Relaxed structures: amorphous Sb41As5Se54

A learned potential made each cell by melting and quenching, and DFT then relaxed it at 0 K.

A cell of the glass, with its volume free (5 As, 41 Sb and 54 Se atoms), relaxed in r2SCAN+rVV10:
100
Lattice="14.5296 0 0 0 14.5296 0 0 0 14.5296" pbc="T T T"
Se 12.657 10.487 0.08
Se 10.425 7.371 0.405
As 1.755 13.439 0.364
Sb 4.074 0.292 0.664
Sb 10.072 1.27 0.837
Se 4.894 3.994 1.453
Sb 10.495 10.241 1.574
Sb 12.729 3.938 1.727
Se 14.174 7.164 1.795
Se 7.195 7.022 1.926
Sb 4.637 6.536 2.032
Se 10.776 12.898 1.979
Sb 0.469 0.541 2.071
Se 7.107 1.007 2.146
Sb 14.12 9.757 2.14
Se 5.116 12.826 2.078
Sb 3.111 11.186 2.237
Sb 7.285 3.603 2.386
Sb 6.918 9.603 2.507
Sb 11.774 6.533 2.564
Se 10.948 2.485 3.025
Se 2.791 0.854 3.186
Se 14.173 13.069 3.529
Se 1.589 4.715 3.637
Se 12.001 9.648 3.616
Se 4.576 9.522 3.727
Sb 9.867 13.747 4.238
Sb 13.863 3.611 4.354
Sb 6.142 0.17 4.48
Se 8.649 9.273 4.504
Se 4.874 6.098 4.578
Sb 1.977 12.549 4.598
Se 7.576 12.56 4.639
Sb 3.214 3.268 5.131
As 6.884 3.718 5.109
Sb 9.104 5.293 5.135
Se 1.075 10.167 5.359
Se 13.112 5.83 5.545
Se 8.042 1.637 5.683
Sb 2.548 7.056 5.721
Se 10.972 12.183 5.97
Sb 7.571 7.55 6.147
Se 1.389 1.742 6.325
Sb 12.563 14.137 6.653
Sb 5.83 10.175 6.861
Se 2.966 4.965 7.191
Se 4.213 12.231 7.166
Se 9.701 4.297 7.419
Se 4.759 1.52 7.64
Se 3.974 8.434 7.669
Se 0.526 7.819 7.82
Sb 12.061 5.299 7.873
Sb 1.873 10.103 7.863
Se 9.185 8.221 8.084
Se 14.211 12.821 8.145
Se 12.647 2.804 8.316
Sb 0.726 3.228 8.379
Se 6.388 4.818 8.454
Sb 12.694 10.77 8.649
Sb 7.177 1.344 8.651
Sb 10.664 14.414 8.842
Se 7.206 13.296 9.08
Sb 7.567 9.916 9.33
Sb 4.383 3.418 9.486
Sb 4.628 13.19 9.626
Se 10.583 11.986 9.704
Se 1.641 1.242 9.782
Sb 7.903 5.771 10.345
Sb 0.317 6.492 10.439
Se 4.568 10.716 10.553
Se 6.311 8.003 10.728
Se 12.266 0.578 10.781
Se 9.175 2.966 10.82
Se 2.905 6.158 10.784
Se 5.727 1.69 10.96
As 0.937 9.089 10.988
As 13.488 10.581 11.205
Se 11.481 9.186 11.329
Se 1.733 12.572 11.26
Se 11.278 5.965 11.48
Sb 0.644 1.93 12.065
Sb 11.342 3.505 12.287
Se 6.405 5.157 12.415
Se 8.581 10.799 12.629
Sb 11.512 13.44 12.627
Se 9.013 14.342 12.666
Sb 7.463 2.805 12.798
As 0.469 13.821 12.84
Sb 3.462 11.196 12.906
Se 0.047 5.33 12.976
Se 5.404 13.548 12.954
Se 2.861 2.697 13.18
Sb 7.43 8.506 13.175
Se 1.655 9.118 13.25
Sb 2.573 5.357 13.255
Sb 12.429 7.672 13.254
Sb 7.542 12.666 14.129
Se 12.413 0.797 14.317
Se 5.314 9.367 14.275
Se 9.744 3.772 14.356

A cell of the glass, with its volume free (5 As, 41 Sb and 54 Se atoms), relaxed in r2SCAN+rVV10:
100
Lattice="14.4443 0 0 0 14.4443 0 0 0 14.4443" pbc="T T T"
Sb 12.864 11.455 0.03
Sb 8.822 12.447 0.046
Se 6.262 12.238 0.108
Se 9.314 9.915 0.196
Sb 10.939 3.962 0.506
Se 1.325 3.686 0.658
Sb 11.493 7.871 0.806
Se 6.412 3.314 0.867
Se 0.374 12.945 0.981
Se 2.512 7.688 1.31
Sb 4.027 5.554 1.364
Se 6.322 7.072 1.419
Se 13.615 9.383 1.448
Se 12.213 1.359 1.475
Se 12.991 5.775 1.574
Sb 7.972 5.214 2.128
As 6.661 0.298 2.447
Se 3.756 12.698 2.527
Sb 1.754 11.067 2.593
Sb 8.628 9.661 2.913
Se 10.125 7.531 3.143
Sb 13.522 14.142 3.17
Se 1.046 1.332 3.31
Se 4.722 1.643 3.262
Se 8.539 1.484 3.368
Sb 1.39 6.998 3.577
Se 10.516 11.321 3.752
Se 3.359 5.231 3.924
Se 6.9 12.859 3.984
Sb 3.016 14.358 4.391
Sb 11.632 3.643 4.541
Se 6.969 5.1 4.634
Sb 5.561 7.288 4.629
Se 2.668 9.027 4.709
Se 0.749 12.167 4.733
Se 13.286 8.796 4.968
Sb 9.031 13.879 5.074
Se 11.979 1.215 5.238
Se 13.937 4.605 5.382
Se 7.762 8.619 5.582
Sb 6.239 2.323 5.901
Sb 10.629 10.372 6.2
Sb 0.763 9.869 6.345
Sb 12.931 6.644 6.683
Sb 5.276 14.016 6.739
Se 10.337 4.162 6.751
Se 2.266 2.242 6.923
Se 4.493 11.142 6.89
Se 12.244 12.306 6.976
Se 8.557 11.786 7.128
Sb 0.355 0.485 7.272
Se 7.691 0.563 7.29
As 4.981 7.321 7.253
Sb 3.395 5.057 7.546
Se 0.958 7.159 7.462
Sb 6.558 9.944 7.601
Sb 10.724 1.834 7.877
Sb 7.216 6.016 7.859
Se 5.771 3.788 8.169
Sb 3.824 0.956 8.815
Se 13.102 9.243 8.918
Se 1.976 13.526 8.869
Sb 13.277 1.872 9.299
Sb 10.915 12.583 9.257
Se 13.099 5.218 9.39
Se 9.546 8.567 9.524
Se 9.352 3.137 9.873
Se 2.888 5.393 10.061
Sb 0.083 7.345 10.091
Sb 4.212 7.779 10.339
Se 2.274 9.647 10.32
Se 6.846 6.136 10.521
Sb 13.331 13.671 10.498
Sb 11.459 10.046 10.733
As 7.984 14.097 10.804
Se 4.546 13.422 11.059
Sb 11.214 5.566 11.23
Se 6.141 10.021 11.21
As 9.851 1.238 11.268
Se 1.693 2.063 11.28
Se 5.724 2.529 11.431
Sb 8.044 8.198 11.581
Se 9.104 12.243 11.887
Sb 2.209 14.032 12.135
Se 12.503 7.543 12.318
Se 14.124 11.015 12.254
Sb 6.118 0.263 12.736
Se 3.895 7.327 12.85
Sb 1.618 9.142 12.807
Se 12.171 14.188 12.782
As 12.606 3.704 12.88
Sb 7.399 3.916 12.948
Sb 3.247 3.072 13.146
Se 9.154 1.989 13.485
Sb 14.423 5.509 13.801
Sb 5.429 9.748 13.753
Se 3.15 11.023 13.819
Sb 13.879 1.389 13.943
Se 9.537 5.911 13.936
Se 3.355 0.73 14.275

A cell of the glass, with its volume free (5 As, 41 Sb and 54 Se atoms), relaxed in r2SCAN+rVV10:
100
Lattice="14.4295 0 0 0 14.4295 0 0 0 14.4295" pbc="T T T"
Se 7.582 4.857 0.04
Sb 3.308 8.587 0.029
Se 0.379 1.586 0.068
Se 14.01 7.236 0.148
Sb 11.527 6.19 0.242
Se 4.312 10.975 0.22
Sb 12.866 3.196 0.552
Se 0.554 11.766 0.602
Se 6.344 8.752 1.596
Se 11.821 10.406 1.59
Sb 8.335 14.355 1.725
Sb 9.609 2.537 2.053
Sb 8.385 7.1 2.095
Se 6.28 2.721 2.244
Sb 12.248 12.952 2.173
Sb 1.647 14.284 2.193
Sb 7.665 10.972 2.291
Sb 5.162 0.358 2.709
Se 12.133 1.93 2.781
Se 11.211 6.085 2.796
Se 0.526 4.799 2.852
Se 4.401 5.812 3.033
Sb 14.225 7.321 3.172
Se 1.915 8.922 3.298
Se 9.922 13.116 3.418
Se 2.992 1.712 3.512
Se 2.946 12.521 3.708
Se 8.992 9.191 3.782
Sb 11.651 9.213 4.042
Sb 4.341 8.138 4.148
Se 6.297 11.639 4.352
Sb 14.243 11.803 4.579
Se 8.826 2.559 4.65
Sb 6.979 14.173 4.811
Sb 13.442 4.306 4.938
Se 14.236 14.413 4.904
As 3.193 4.909 4.992
As 7.238 6.444 5.332
Sb 10.764 1.007 5.562
Se 11.889 11.258 5.648
Sb 5.257 3.303 5.792
Se 13.89 6.815 5.826
Sb 2.293 14.062 5.786
Sb 9.645 5.251 5.873
Se 0.869 3.042 6.243
As 3.753 6.842 6.463
Sb 1.67 8.506 6.641
Sb 7.97 8.698 6.658
Se 10.437 7.833 6.791
Se 1.091 11.813 6.899
As 6.295 5.29 7.3
Se 4.104 10.062 7.341
Se 11.454 2.801 7.385
Se 9.451 14.138 7.4
Se 5.369 13.14 7.476
Se 3.979 2.406 7.892
Se 8.446 4.311 7.974
Sb 13.356 13.384 8.593
Sb 14.269 2.702 8.658
Sb 5.947 0.92 8.766
Se 1.098 0.405 8.949
Se 12.707 5.727 8.913
Se 10.486 11.097 8.999
Se 7.214 7.886 9.084
Sb 13.315 9.469 9.079
Se 1.238 8.253 9.217
Sb 3.654 12.152 9.188
Sb 10.077 1.451 9.253
Sb 4.712 8.535 9.362
Se 1.776 4.385 9.555
Sb 7.83 11.033 9.603
Sb 10.558 6.801 9.912
Se 14.005 11.617 10.439
Se 12.095 0.392 10.465
Se 8.156 13.539 10.487
Se 4.476 0.183 10.848
Sb 0.042 5.889 10.851
Se 5.068 10.706 10.871
Se 5.95 4.357 11.064
As 12.232 8.452 11.342
Sb 3.818 5.848 11.481
Sb 10.86 10.796 11.532
Se 9.999 4.845 11.588
Se 8.41 9.929 11.876
Se 13.503 3.669 11.953
Sb 7.732 6.043 12.157
Sb 1.481 2.724 12.341
Sb 6.483 13.7 12.435
Se 1.701 9.233 12.481
Se 5.145 7.683 12.797
Se 7.559 1.531 13.121
Sb 2.455 12.183 13.284
Se 2.578 4.789 13.558
Sb 13.807 9.718 13.713
Se 10.936 1.87 13.771
Sb 11.72 13.785 13.79
Sb 5.703 3.071 14.116
Se 9.341 12.887 14.065
Se 3.217 0.031 14.42
Se 9.602 7.989 14.38

A cell of the glass, with its volume free (5 As, 41 Sb and 54 Se atoms), relaxed in r2SCAN+rVV10:
100
Lattice="14.4968 0 0 0 14.4968 0 0 0 14.4968" pbc="T T T"
Sb 0.19 3.352 0.097
Se 2.088 5.148 0.09
Se 7.148 11.354 0.895
Se 6.456 0.862 1.287
Se 10.788 4.661 1.295
Sb 4.413 13.733 1.364
Se 13.351 6.916 1.575
Sb 1.731 9.186 1.613
Sb 5.759 6.835 1.799
Sb 9.668 2.424 1.927
Se 7.177 4.502 1.859
Se 12.131 1.391 1.979
Sb 13.137 12.417 1.968
Sb 13.098 4.363 2.43
Sb 1.627 6.347 2.412
Se 4.177 9.668 2.367
Sb 5.107 2.915 2.465
Sb 9.48 7.567 2.456
Se 10.151 10.16 2.462
Sb 1.228 0.891 2.713
Se 1.043 12.697 2.987
Sb 12.627 9.904 3.402
Se 4.078 5.892 3.507
Se 9.611 13.578 3.603
Se 3.583 0.485 3.662
Se 7.23 7.948 3.667
Sb 12.12 14.187 4.024
Se 1.159 8.741 4.547
Se 0.384 2.458 4.589
Se 9.591 2.592 4.56
Se 10.968 6.995 4.562
As 6.92 11.996 4.743
Se 5.795 2.398 4.926
Sb 3.719 9.087 4.925
As 9.344 11.587 4.944
Sb 7.607 4.219 5.249
Se 12.389 11.062 5.73
Sb 0.943 11.474 5.749
Se 3.604 11.598 5.777
Sb 11.94 3.663 5.871
Sb 2.479 2.535 6.333
Se 6.685 10.175 6.305
Sb 7.56 14.155 6.335
Sb 9.167 6.915 6.439
Sb 2.446 5.47 6.624
Se 5.147 5.714 6.833
Se 1.158 13.932 6.896
Se 13.827 5.448 6.964
Se 9.487 12.615 7.311
Se 11.773 1.493 7.437
Se 8.326 3.507 7.689
As 10.358 4.849 7.7
Sb 12.582 9.074 7.674
Se 9.999 8.874 7.959
Se 1.367 10.039 8.091
Se 4.652 2.227 8.309
Se 6.128 13.49 8.398
Sb 13.792 0.281 8.534
Sb 4.466 8.361 8.529
As 0.918 2.381 8.595
Sb 7.398 11.251 8.607
Sb 2.924 12.052 8.733
Sb 5.515 4.626 9.195
As 2.653 5.098 9.294
Se 12.438 11.124 9.302
Sb 14.169 4.681 9.392
Se 6.659 7.521 9.733
Se 4.709 10.526 10.036
Sb 2.93 1.31 10.061
Se 2.683 7.343 10.148
Se 12.924 7.544 10.305
Se 9.39 0.142 10.518
Se 9.583 5.685 10.793
Sb 14.35 10.141 10.816
Se 1.265 12.527 10.96
Sb 10.973 2.147 11.148
Sb 10.491 8.106 11.089
Se 5.925 1.323 11.547
Se 2.743 3.217 11.807
Se 7.938 11.74 11.831
Sb 5.554 7.246 12.121
Sb 11.727 12.941 12.086
Se 12.974 0.747 12.216
Se 6.326 4.804 12.45
Sb 8.019 0.233 12.798
Se 13.169 4.452 12.81
Se 4.509 12.797 12.911
Sb 5.931 10.657 13.142
Se 13.298 11.056 13.134
Se 9.441 2.487 13.267
Sb 8.766 5.516 13.269
Sb 13.583 6.955 13.39
Sb 2.045 11.914 13.442
Sb 4.615 2.439 13.487
Se 7.688 7.986 13.495
Se 2.555 9.369 13.452
Se 11.126 7.725 13.629
Sb 9.336 10.952 14.06
Se 2.772 0.672 14.388
Se 10.486 13.298 14.377

A cell of the glass, with its volume free (5 As, 41 Sb and 54 Se atoms), relaxed in r2SCAN+rVV10:
100
Lattice="14.5352 0 0 0 14.5352 0 0 0 14.5352" pbc="T T T"
Se 3.55 6.587 0.256
Se 2.777 1.027 0.437
Sb 8.639 3.141 0.537
Sb 3.974 3.997 0.653
Se 12.234 4.462 0.681
Se 6.293 8.911 0.7
Se 14.301 11.001 0.711
Sb 8.49 10.289 0.866
Se 7.32 12.599 1.264
Sb 1.362 13.73 1.648
Sb 5.027 11.078 1.736
Sb 14.126 5.873 1.816
Sb 12.241 0.677 1.881
Se 1.277 3.748 1.935
Se 11.521 12.663 1.897
Se 11.867 8.283 1.96
Se 6.661 5.458 2.253
Se 2.622 9.537 2.349
Sb 3.042 7.008 2.746
Sb 6.204 0.694 2.817
Se 8.499 2.021 3.042
Sb 13.865 9.712 2.951
Se 3.657 13.608 3.078
Se 14.375 0.551 3.401
Sb 5.783 7.443 3.69
As 12.098 11.552 3.944
Se 4.97 2.583 4.159
Sb 13.5 4.389 4.24
Sb 8.81 12.662 4.179
Se 9.452 6.525 4.408
Se 8.217 10.072 4.385
Sb 7.059 4.118 4.491
Sb 1.82 4.156 4.507
Se 1.125 11.582 4.783
Sb 10.471 8.903 5.014
As 6.506 13.704 5.016
Se 4.724 10.565 5.132
Se 10.602 3.042 5.438
Se 1.997 1.761 5.646
Sb 3.335 12.775 5.565
Sb 13.685 13.035 5.599
Se 5.308 5.915 5.763
Se 12.963 6.237 5.999
Sb 10.46 5.404 6.534
Se 9.986 12.951 6.518
Se 1.893 7.996 6.577
Sb 7.275 1.093 6.699
Sb 4.155 9.175 7.237
Sb 11.753 1.519 7.278
Sb 3.828 2.796 7.269
Se 13.447 11.062 7.445
Se 14.091 2.584 7.648
Se 9.881 9.007 7.567
Sb 2.161 5.745 7.934
Se 5.093 0.695 8.073
Se 3.032 11.201 8.386
Se 6.746 4.237 8.645
Sb 8.607 13.904 8.572
Sb 12.127 8.122 8.668
As 6.301 12.382 8.682
Sb 6.456 6.833 8.761
Se 10.249 2.831 8.933
Sb 11.483 11.754 9.016
Sb 12.984 4.417 9.142
Se 7.032 10.174 9.358
Se 2.399 2.552 9.468
Sb 1.273 9.541 9.468
Se 0.426 6.094 9.818
As 4.016 6.257 9.852
Se 10.726 6.374 9.989
Sb 0.597 13.421 9.959
Se 12.574 13.819 10.253
Se 12.281 9.823 10.655
Se 3.192 8.302 10.848
Se 7.812 1.377 10.88
Se 5.508 12.955 10.899
Sb 6.497 3.726 11.229
Sb 9.33 8.427 11.214
Sb 4.172 1.982 11.311
Sb 10.625 1.947 11.429
Se 13.191 3.161 11.444
Se 6.965 7.24 11.376
Se 1.041 11.285 11.425
Sb 5.731 10.4 11.659
Se 1.601 14.446 12.126
Se 9.315 12.595 12.15
Se 9.633 4.151 12.375
Se 3.018 3.923 12.723
Sb 11.985 5.526 12.793
As 8.226 10.604 12.761
Sb 7.481 14.322 13.062
Se 14.018 7.678 13.235
Sb 0.742 1.957 13.52
Se 10.024 7.455 13.606
Sb 12.146 9.192 14.022
Se 6.277 2.542 14.166
Se 3.617 11.737 14.156
Se 13.526 0.037 14.272
Se 9.612 0.836 14.29
Sb 1.888 9.665 14.324

A cell of the glass, with its volume free (5 As, 41 Sb and 54 Se atoms), relaxed in r2SCAN+rVV10:
100
Lattice="14.4582 0 0 0 14.4582 0 0 0 14.4582" pbc="T T T"
Sb 9.82 3.852 0.079
Se 2.987 7.018 0.08
Sb 8.986 0.937 0.352
Sb 5.357 13.808 0.365
Se 2.604 11.514 0.518
Se 5.975 9.388 0.714
Se 1.501 3.666 0.793
Se 12.701 2.699 0.92
Se 13.847 9.517 0.917
Sb 3.943 4.407 1.076
Se 9.953 10.031 1.366
Se 11.27 6.523 1.631
Se 7.602 12.791 1.576
Se 0.854 14.216 1.689
Se 7.212 6.139 1.826
Se 11.447 13.68 1.859
Sb 1.71 9.637 2.146
Se 4.319 1.795 2.194
Se 7.738 2.385 2.158
Sb 13.111 0.929 2.838
Sb 12.567 8.414 2.943
As 8.484 10.105 3.27
Se 3.536 5.619 3.41
Sb 9.305 6.04 3.379
Se 0.229 6.898 3.504
Sb 2.487 0.623 3.575
Sb 13.068 4.835 3.669
Sb 11.88 11.82 3.673
As 3.974 12.741 3.744
Sb 5.368 7.435 4.031
Se 0.727 11.127 4.044
Sb 8.627 1.054 4.187
Se 10.82 2.577 4.203
Sb 5.562 3.718 4.545
Se 9.43 8.328 4.602
Se 9.492 11.797 4.736
Se 6.036 13.482 4.719
Se 0.376 3.139 4.764
Se 13.022 13.358 5.46
Se 3.391 8.359 5.626
Se 6.572 5.851 5.686
Se 11.844 5.753 5.808
Sb 2.688 11.534 5.827
Se 7.38 2.422 6.045
Sb 1.883 4.769 6.154
Se 3.796 2.963 6.374
Sb 10.729 14.15 6.585
Se 12.4 9.557 6.657
Se 2.003 13.884 6.828
Sb 10.956 2.602 6.877
Sb 5.596 0.075 7.101
Sb 13.676 7.223 7.11
Sb 13.708 2.099 7.501
Se 6.75 8.501 7.622
Sb 7.466 11.263 7.658
Se 8.028 14.027 7.818
As 10.502 8.943 8.045
Sb 4.252 8.788 8.084
Se 5.025 12.056 8.128
Se 0.37 4.335 8.318
Se 3.183 6.429 8.753
Sb 11.64 6.689 9.142
Sb 13.707 11.107 9.117
Sb 0.757 13.648 9.063
Se 7.767 5.561 9.321
Se 0.885 9.014 9.276
Sb 4.809 3.824 9.412
Sb 11.549 13.814 9.35
Se 2.891 1.94 9.589
As 10.611 10.889 9.587
Se 12.033 1.965 9.682
Se 6.681 2.081 9.997
As 8.237 11.178 10.25
Sb 8.087 7.995 10.353
Sb 8.857 13.799 10.639
Sb 8.634 3.641 10.831
Sb 4.302 0.182 10.866
Se 2.456 12.713 10.859
Se 5.703 8.48 11.222
Sb 3.306 6.759 11.401
Se 12.209 7.78 11.447
Se 0.744 5.724 11.636
Sb 0.263 8.427 11.736
Se 13.743 11.478 11.781
Se 4.515 4.575 11.934
Se 0.303 1.896 12.119
Sb 11.334 10.57 12.196
Se 11.599 4.215 12.582
Se 5.547 12.188 12.679
Sb 12.304 1.747 12.926
Se 8.981 7.83 12.905
Se 10.139 12.912 12.901
Se 7.62 4.327 13.123
Sb 1.23 14.178 13.196
Se 3.486 1.029 13.262
Se 6.825 0.941 13.358
Sb 4.169 10.099 13.409
Sb 6.665 7.101 13.786
Sb 8.127 11.111 14.155
Sb 0.639 5.959 14.389
